Relaxed structures: P2/c InNbO4(11-1) on C2221 BaNb2O6(001)

1 cell of InNbO4(11-1) on 1 of BaNb2O6(001), with [101] along [1-10]; the film is strained by +4.0% and −4.2% in the plane and +0.7% along its normal. The learned potential PET-MAD placed the film on the substrate, for up to three pairs of terminations. DFT then relaxed up to 6 Å on each side of the interface, with the rest of the substrate held and the rest of the film rigid, and the same atoms of each slab alone.

The interface (8 Ba, 12 In, 28 Nb and 96 O atoms), relaxed in r2SCAN+rVV10:
144
Lattice="7.2419 0 0 -3.097 6.5462 0 0 0 51.2" pbc="T T F"
O 1.822 1.372 6.74
O 3.704 4.302 6.719
Ba 6.628 0.413 7.127
Ba 1.174 3.888 7.205
O -1.166 2.786 8.09
O -1.509 5.539 8.075
O 1.124 6.441 8.105
Nb 4.565 4.016 8.323
Nb 2.495 0.807 8.364
O 3.278 2.516 8.813
O 3.268 5.26 9.248
O 0.773 1.318 9.273
O 0.781 4.098 9.711
Nb -0.408 2.674 10.099
Nb 1.637 5.949 10.114
O 2.989 0.139 10.397
O 5.296 3.766 10.392
O 5.589 1.05 10.462
O 0.373 2.401 11.863
Ba 3.397 2.434 11.86
O 2.134 5.182 11.857
Ba -2.349 6.073 11.86
O 5.594 1.053 13.235
O 3.002 0.093 13.316
O 5.318 3.805 13.313
Nb -0.508 2.466 13.64
Nb 1.599 5.69 13.685
O 0.838 4.049 14.085
O 0.803 1.269 14.433
O 3.365 5.315 14.433
O 3.302 2.489 14.78
Nb 2.447 0.595 15.226
Nb 4.46 3.878 15.181
O -1.2 2.753 15.55
O -1.441 5.507 15.631
O 1.165 6.434 15.552
Ba 6.494 0.474 17.006
O 2.01 1.364 17.003
Ba 0.748 4.112 17.006
O 3.772 4.146 17.009
O -1.449 5.494 18.381
O -1.173 2.741 18.459
O 1.143 6.453 18.461
Nb 2.546 0.856 18.83
Nb 4.653 4.08 18.786
O 3.307 2.497 19.231
O 0.779 1.231 19.578
O 3.342 5.278 19.578
O 0.843 4.057 19.926
Nb -0.315 2.668 20.327
Nb 1.698 5.951 20.371
O 2.98 0.112 20.698
O 5.345 3.793 20.695
O 5.586 1.039 20.776
O 0.338 2.36 22.125
O 2.221 5.22 22.136
Ba -2.344 6.06 22.087
Ba 3.422 2.406 22.157
O 5.349 3.744 23.617
O 5.661 1.002 23.663
O 0.001 6.489 23.669
Nb -0.378 2.382 23.98
Nb 1.724 5.561 24.038
O 1.064 3.887 24.137
O 0.996 1.188 24.513
O 3.479 5.216 24.715
O 3.439 2.367 25.084
Nb 4.555 3.817 25.405
Nb 2.525 0.503 25.455
O -0.874 3.096 25.77
O 1.138 6.093 25.959
O -1.775 5.716 26.235
O 2.612 1.144 27.268
O -0.176 1.172 27.428
O 4.423 3.34 27.435
In -0.574 3.13 27.952
O 1.606 3.641 27.983
In 1.421 5.8 28.226
Nb -2.191 6.442 28.177
O -0.608 5.199 28.446
Nb 3.044 2.561 28.525
O 3.544 5.54 28.899
O 4.495 1.127 29.183
O 1.605 1.206 29.466
O -0.816 2.935 30.097
O 3.505 3.083 30.317
O 1.215 5.053 30.533
Nb 4.888 1.669 31.096
In 3.323 4.995 31.077
O -1.758 5.42 31.161
O 6.359 0.536 31.362
Nb -0.249 4.274 31.371
In 1.268 0.988 31.51
O 3.421 0.899 31.98
O 1.066 2.9 32.254
O 5.408 2.992 32.399
O 3.05 4.774 33.15
O 0.136 4.878 33.304
O 0.922 0.328 33.58
In 3.082 0.228 34.109
Nb 1.477 3.502 34.137
O 5.239 0.68 34.231
O 2.965 2.35 34.373
In 5.122 2.8 34.493
Nb 3.629 6.07 34.467
O 0.037 2.702 35.024
O 4.972 4.696 35.299
O 2.055 4.802 35.452
O 2.829 0.027 36.202
O 7.156 0.131 36.355
O 4.846 2.127 36.632
In -0.236 2.027 37.161
Nb -1.841 5.302 37.188
O 1.921 2.479 37.282
O -0.354 4.149 37.425
Nb 3.408 1.323 37.519
In 1.803 4.599 37.545
O 3.961 4.502 38.075
O 1.654 6.495 38.35
O 1.834 0.055 38.504
O -0.489 1.826 39.253
O 3.838 1.931 39.407
O 1.525 3.909 39.67
In 3.703 3.844 40.131
Nb 5.181 0.59 40.24
O -1.391 4.298 40.338
O 3.538 5.943 40.513
Nb 0.1 3.12 40.588
In -1.552 6.409 40.622
O 0.616 6.35 41.116
O 1.331 1.732 41.451
O 5.706 1.86 41.579
O 3.379 3.587 42.167
O 0.46 3.756 42.476
O -1.818 5.702 42.816
In 0.392 5.684 43.166
Nb 1.715 2.313 43.439
Nb 3.928 4.71 43.517
O 3.297 1.137 43.731
In 5.472 1.688 43.701
O 2.481 6.111 43.664
O 0.263 1.635 44.286
O 5.002 3.562 44.495
O 2.295 3.676 44.496

The strained slab of P2/c InNbO4(11-1) alone (12 In, 12 Nb and 48 O atoms), relaxed in r2SCAN+rVV10:
72
Lattice="7.2419 0 0 -3.097 6.5462 0 0 0 30.72" pbc="T T F"
O 2.621 1.111 6.693
O -0.086 1.234 6.681
O 4.65 3.157 6.913
In -0.556 3.103 7.487
O 1.626 3.647 7.455
O -0.661 5.227 7.529
Nb 0.991 0.089 7.658
Nb 3.195 2.478 7.757
In 1.42 5.653 8.022
O 3.632 5.656 8.374
O 4.459 1.043 8.716
O 1.53 1.216 9.011
O -0.788 2.938 9.607
O 3.575 3.071 9.739
O 1.195 4.997 10.068
Nb 4.808 1.685 10.594
In 3.366 4.951 10.556
O -1.72 5.408 10.664
O 6.299 0.51 10.856
Nb -0.274 4.21 10.953
In 1.205 0.959 11.051
O 3.384 0.897 11.512
O 1.069 2.868 11.799
O 5.416 2.984 11.925
O 3.064 4.756 12.681
O 0.149 4.86 12.834
O 0.935 0.31 13.111
In 3.095 0.209 13.639
Nb 1.49 3.484 13.667
O 5.252 0.662 13.761
O 2.978 2.332 13.904
In 5.135 2.781 14.024
Nb 3.642 6.052 13.998
O 0.05 2.684 14.554
O 4.985 4.678 14.829
O 2.068 4.784 14.983
O 2.842 0.009 15.732
O 7.17 0.113 15.886
O 4.859 2.109 16.162
In -0.223 2.009 16.691
Nb -1.828 5.284 16.719
O 1.934 2.462 16.813
Nb 3.421 1.305 17.049
O -0.34 4.131 16.955
In 1.817 4.581 17.075
O 3.974 4.484 17.606
O 1.667 6.477 17.881
O 1.847 0.037 18.034
O -0.476 1.808 18.784
O 3.851 1.913 18.938
O 1.538 3.891 19.201
In 3.716 3.826 19.662
Nb 5.194 0.572 19.77
O -1.378 4.28 19.868
O 3.551 5.925 20.043
Nb 0.113 3.102 20.118
In -1.539 6.391 20.153
O 0.629 6.332 20.647
O 1.344 1.714 20.981
O 5.719 1.842 21.11
O 3.392 3.569 21.697
O 0.473 3.738 22.006
O -1.805 5.684 22.346
In 0.405 5.666 22.697
Nb 1.728 2.295 22.969
Nb 3.941 4.692 23.047
In 5.485 1.67 23.231
O 2.494 6.093 23.195
O 3.31 1.119 23.262
O 0.276 1.617 23.817
O 5.015 3.544 24.026
O 2.308 3.658 24.027

The interface (8 Ba, 12 In, 28 Nb and 96 O atoms), relaxed in r2SCAN+rVV10:
144
Lattice="7.2419 0 0 -3.097 6.5462 0 0 0 53.76" pbc="T T F"
O 3.86 4.379 7.242
Ba 6.509 0.42 7.758
O -1.523 5.83 8.442
O -1.224 2.82 8.735
Nb 4.405 3.844 8.837
O 1.178 6.463 8.905
O 3.188 2.394 9.08
Nb 2.454 0.582 9.386
O 0.743 1.361 9.87
O 3.404 5.247 9.905
O 0.797 4.133 10.459
Nb -0.428 2.788 10.688
Nb 1.817 5.882 10.684
O 5.242 3.762 11.018
O 2.921 0.09 11.131
O 5.586 1.023 11.115
O 0.318 2.397 12.511
O 2.192 5.186 12.542
Ba 3.38 2.449 12.585
Ba -2.403 6.079 12.589
O 5.594 1.053 13.893
O 3.002 0.093 13.973
O 5.318 3.805 13.971
Nb -0.508 2.466 14.298
Nb 1.599 5.69 14.342
O 0.838 4.049 14.743
O 0.803 1.269 15.091
O 3.365 5.315 15.091
O 3.302 2.489 15.438
Nb 4.46 3.878 15.839
Nb 2.447 0.595 15.883
O -1.2 2.753 16.208
O 1.165 6.434 16.21
O -1.441 5.507 16.288
Ba 6.494 0.474 17.663
O 2.01 1.364 17.66
Ba 0.748 4.112 17.663
O 3.772 4.146 17.666
O -1.449 5.494 19.038
O -1.173 2.741 19.117
O 1.143 6.453 19.119
Nb 4.653 4.08 19.443
Nb 2.546 0.856 19.488
O 3.307 2.497 19.889
O 0.779 1.231 20.236
O 3.342 5.278 20.236
O 0.843 4.057 20.584
Nb -0.315 2.668 20.985
Nb 1.698 5.951 21.029
O 2.98 0.112 21.355
O 5.586 1.039 21.434
O 5.345 3.793 21.353
Ba -2.34 6.09 22.747
O 0.37 2.35 22.783
Ba 3.317 2.467 22.767
O 2.156 5.226 22.811
O 5.653 1.007 24.195
O 5.19 3.777 24.247
O 2.989 0.201 24.334
Nb 1.521 5.846 24.602
Nb -0.397 2.405 24.666
O 0.723 4.114 24.808
O 0.96 1.375 25.414
O 3.184 5.192 25.573
Nb 4.581 3.95 26.014
O 3.364 2.537 26.183
O -1.098 2.807 26.429
Nb 2.418 0.588 26.549
O 1.051 6.384 26.559
O -1.578 5.483 26.776
Ba 1.248 3.82 27.364
O 1.97 1.339 28.203
O 3.997 3.559 29.044
O -0.5 3.372 29.244
O 1.419 5.368 29.535
O 6.45 0.927 29.961
Nb 5.04 2.317 30.072
In 3.507 5.363 30.054
O -1.59 5.815 30.142
In 1.387 1.391 30.259
Nb -0.049 4.717 30.445
O 3.59 1.38 30.843
O 1.271 3.239 31.267
O 5.565 3.401 31.482
O 3.253 5.148 32.127
O 0.364 5.284 32.336
O 1.093 0.693 32.5
In 3.251 0.651 33.047
Nb 1.661 3.878 33.129
O 5.428 1.071 33.164
O 3.153 2.726 33.38
Nb 3.819 6.464 33.436
In 5.293 3.173 33.547
O 0.212 3.091 34.019
O -2.095 5.095 34.28
O 2.253 5.189 34.433
O 2.985 0.428 35.176
O 0.07 0.533 35.33
O 5.001 2.529 35.606
In -0.081 2.428 36.135
Nb -1.686 5.703 36.163
O 2.076 2.881 36.257
O -0.198 4.551 36.399
Nb 3.563 1.725 36.493
In 1.959 5 36.519
O 4.116 4.903 37.05
O 4.906 0.35 37.325
O 1.989 0.457 37.478
O -0.333 2.228 38.228
O 3.994 2.332 38.382
O 1.683 4.328 38.658
Nb 5.335 0.956 39.215
In 3.843 4.228 39.187
O -1.242 4.68 39.309
Nb 0.245 3.524 39.545
O 3.725 6.35 39.451
In 1.738 0.254 39.571
O 3.895 0.156 40.102
O 1.588 2.149 40.376
O 5.913 2.256 40.53
O 3.59 4.027 41.28
O 0.675 4.132 41.433
O -1.638 6.11 41.696
In 0.54 6.045 42.157
Nb 2.018 2.79 42.266
O 2.688 6.499 42.364
O 3.472 1.598 42.539
In 5.624 2.063 42.648
Nb 4.179 5.321 42.614
O 0.55 2.005 43.142
O -1.832 3.933 43.477
O 2.543 4.061 43.605
O 0.216 5.788 44.193
O -2.703 5.957 44.502
O 5.358 1.356 44.842
In 0.326 1.339 45.192
Nb 3.862 0.365 45.543
Nb -1.448 4.514 45.465
O 2.415 1.766 45.69
In 2.309 3.889 45.727
O 0.134 3.338 45.757
O 4.342 3.836 46.313
O 1.84 5.763 46.521
O -0.868 5.877 46.522

The interface (8 Ba, 12 In, 28 Nb and 96 O atoms), relaxed in r2SCAN+rVV10:
144
Lattice="7.2419 0 0 -3.097 6.5462 0 0 0 53.76" pbc="T T F"
O 1.869 1.171 7.252
Ba 6.572 0.49 7.798
O -1.747 5.418 8.48
O 1.106 6.444 8.775
Nb 2.562 0.884 8.851
O -1.153 2.72 8.931
O 3.371 2.596 9.124
Nb 4.68 4.058 9.412
O 0.879 1.238 9.922
O 3.249 5.252 9.879
O 0.848 4.073 10.48
Nb -0.201 2.594 10.661
Nb 1.576 5.988 10.757
O 2.971 0.166 11.047
O 5.604 1.045 11.11
O 5.353 3.863 11.151
O 2.142 5.236 12.543
O 0.383 2.346 12.564
Ba 3.375 2.41 12.601
Ba -2.385 6.11 12.605
O 5.594 1.053 13.916
O 3.002 0.093 13.996
O 5.318 3.805 13.994
Nb -0.508 2.466 14.321
Nb 1.599 5.69 14.365
O 0.838 4.049 14.766
O 0.803 1.269 15.114
O 3.365 5.315 15.114
O 3.302 2.489 15.461
Nb 2.447 0.595 15.906
Nb 4.46 3.878 15.862
O -1.2 2.753 16.231
O 1.165 6.434 16.233
O -1.441 5.507 16.311
Ba 6.494 0.474 17.686
O 2.01 1.364 17.683
Ba 0.748 4.112 17.686
O 3.772 4.146 17.689
O -1.173 2.741 19.14
O -1.449 5.494 19.062
O 1.143 6.453 19.142
Nb 2.546 0.856 19.511
Nb 4.653 4.08 19.466
O 3.307 2.497 19.912
O 0.779 1.231 20.259
O 3.342 5.278 20.259
O 0.843 4.057 20.607
Nb -0.315 2.668 21.008
Nb 1.698 5.951 21.052
O 2.98 0.112 21.379
O 5.345 3.793 21.376
O 5.586 1.039 21.457
O 0.323 2.346 22.841
Ba 3.362 2.523 22.79
O 2.179 5.186 22.791
Ba -2.353 6.078 22.772
O 5.613 0.987 24.213
O 2.949 0.228 24.26
O 5.26 3.766 24.362
Nb -0.588 2.522 24.634
Nb 1.721 5.725 24.672
O 0.739 4.106 24.825
O 3.306 5.08 25.417
O 0.813 1.438 25.603
Nb 2.561 0.713 26.031
O 3.292 2.42 26.172
O 1.129 6.316 26.447
O -1.197 2.842 26.578
Nb 4.647 4.126 26.552
O -1.486 5.625 26.798
Ba 1.21 3.734 27.378
O 3.756 4.189 28.199
O 2.612 1.391 29.027
O 0.858 5.532 29.241
O -0.13 2.944 29.541
O 6.038 0.301 29.959
In 0.774 1.06 30.049
Nb 4.181 0.978 30.063
O -1.819 5.478 30.142
In 3.452 4.679 30.254
Nb -0.168 4.554 30.443
O 4.401 2.69 30.835
O 1.734 3.992 31.264
O 3.422 0.044 31.475
O 0.856 1.383 32.122
O -0.504 3.938 32.334
O 3.958 5.241 32.495
In 4.918 3.308 33.042
Nb 1.322 3.366 33.124
O 5.47 1.162 33.159
Nb -0.094 0.31 33.431
O 3.002 2.51 33.375
In 3.511 0.384 33.541
O 1.414 5.013 34.014
O -1.385 6.24 34.275
O 0.389 2.27 34.428
O 5.005 3.644 35.171
O 3.664 6.234 35.325
O 3.968 0.923 35.601
In 1.886 5.561 36.13
Nb -1.761 5.611 36.158
O 2.399 3.417 36.252
O -0.083 4.759 36.394
In 0.433 2.616 36.514
Nb 4.08 2.567 36.488
O 1.443 0.708 37.045
O 5.897 1.941 37.319
O 4.554 4.532 37.473
O 1.959 5.874 38.223
O 3.715 1.918 38.376
O 0.923 3.153 38.653
In 1.937 1.244 39.182
Nb 5.533 1.294 39.209
O -0.646 5.647 39.303
O -0.031 0.442 39.446
Nb 1.035 4.797 39.54
In 4.63 4.846 39.566
O 5.64 2.938 40.096
O 2.852 4.171 40.371
O 4.605 0.216 40.525
O 2.011 1.558 41.274
O 0.67 4.148 41.428
O -2.108 5.393 41.691
In -1.118 3.452 42.152
Nb 2.456 3.508 42.261
O -0.609 1.317 42.359
O 4.156 2.704 42.534
Nb 1.093 0.473 42.608
In 4.656 0.56 42.643
O 2.539 5.171 43.137
O -0.223 6.5 43.471
O 1.532 2.49 43.6
O -1.024 3.855 44.188
O -2.425 6.421 44.496
O 5.181 1.102 44.837
In 3.045 5.659 45.187
Nb 5.437 2.879 45.538
Nb -0.584 5.904 45.46
In 1.588 2.775 45.722
O 3.552 3.588 45.685
O 1.156 4.977 45.752
O 2.505 0.96 46.307
O -0.307 2.398 46.516
O -1.568 4.797 46.517
